Relaxed structures: LiCu3TiTe4

One point defect at a time was put into LiCu3TiTe4: Li-on-Ti antisite; Cu vacancy; Te vacancy. The perfect cell has 36 atoms. Its lattice was held, and the atoms relaxed.

A neutral Li-on-Ti antisite in LiCu3TiTe4 (P-43m), 36-atom cell, relaxed in r2SCAN:
{"group": "I-43m", "cell": {"a": 12.174}, "sites": [["Cu", "12d", 0, 0.25, 0.5], ["Cu", "12e", 0, 0, 0.2466], ["Li", "2a", 0, 0, 0], ["Li", "8c", 0.2481, 0.2481, 0.2481], ["Te", "8c", 0.124, 0.124, 0.124], ["Te", "24g", 0.1227, 0.1227, 0.6242], ["Ti", "6b", 0, 0, 0.5]]}

A neutral Li-on-Ti antisite in LiCu3TiTe4 (P-43m), 36-atom cell, relaxed in PBEsol:
{"group": "I-43m", "cell": {"a": 12.016}, "sites": [["Cu", "12d", 0, 0.25, 0.5], ["Cu", "12e", 0, 0, 0.2478], ["Li", "2a", 0, 0, 0], ["Li", "8c", 0.2483, 0.2483, 0.2483], ["Te", "8c", 0.1245, 0.1245, 0.1245], ["Te", "24g", 0.1237, 0.1237, 0.625], ["Ti", "6b", 0, 0, 0.5]]}

A neutral Cu vacancy in LiCu3TiTe4 (P-43m), 36-atom cell, relaxed in r2SCAN:
{"group": "I-42m", "cell": {"a": 12.174, "c": 12.174}, "sites": [["Cu", "2b", 0, 0, 0.5], ["Cu", "4c", 0, 0.5, 0], ["Cu", "16j", 0.002, 0.2493, 0.7471], ["Li", "8i", 0.2457, 0.2457, 0.9976], ["Te", "8i", 0.1216, 0.1216, 0.8687], ["Te", "8i", 0.1241, 0.1241, 0.3757], ["Te", "16j", 0.1211, 0.3753, 0.127], ["Ti", "4d", 0, 0.5, 0.25], ["Ti", "4e", 0, 0, 0.253]]}

A neutral Cu vacancy in LiCu3TiTe4 (P-43m), 36-atom cell, relaxed in PBEsol:
{"group": "I-42m", "cell": {"a": 12.016, "c": 12.016}, "sites": [["Cu", "2b", 0, 0, 0.5], ["Cu", "4c", 0, 0.5, 0], ["Cu", "16j", 0.0017, 0.249, 0.7477], ["Li", "8i", 0.2452, 0.2452, 0.9975], ["Te", "8i", 0.1207, 0.1207, 0.8715], ["Te", "8i", 0.1253, 0.1253, 0.3769], ["Te", "16j", 0.1224, 0.3746, 0.1263], ["Ti", "4d", 0, 0.5, 0.25], ["Ti", "4e", 0, 0, 0.2544]]}

A neutral Te vacancy in LiCu3TiTe4 (P-43m), 36-atom cell, relaxed in r2SCAN:
{"group": "R3m", "cell": {"a": 17.217, "c": 10.543}, "sites": [["Cu", "9b", 0.0831, 0.1661, 0.6645], ["Cu", "9b", 0.1781, 0.089, 0.3318], ["Cu", "18c", 0.0853, 0.4185, 0.6593], ["Li", "3a", 0, 0, 0.1785], ["Li", "9b", 0, 0.5, 0.9943], ["Te", "9b", 0.0015, 0.5008, 0.2484], ["Te", "9b", 0.0819, 0.1638, 0.9131], ["Te", "9b", 0.1629, 0.0815, 0.5757], ["Te", "18c", 0.0845, 0.4148, 0.9086], ["Ti", "3a", 0, 0, 0.4939], ["Ti", "9b", 0.0041, 0.502, 0.4949]]}

A neutral Te vacancy in LiCu3TiTe4 (P-43m), 36-atom cell, relaxed in PBEsol:
{"group": "R3m", "cell": {"a": 16.994, "c": 10.407}, "sites": [["Cu", "9b", 0.0827, 0.1654, 0.6655], ["Cu", "9b", 0.1711, 0.0856, 0.3283], ["Cu", "18c", 0, 0.2481, 0.9938], ["Li", "3a", 0, 0, 0.1621], ["Li", "9b", 0.1669, 0.3338, 0.3282], ["Te", "9b", 0.0018, 0.5009, 0.2479], ["Te", "9b", 0.0805, 0.161, 0.9154], ["Te", "9b", 0.1634, 0.0817, 0.5756], ["Te", "18c", 0.0847, 0.4158, 0.9102], ["Ti", "3a", 0, 0, 0.4902], ["Ti", "9b", 0.0048, 0.5024, 0.4963]]}
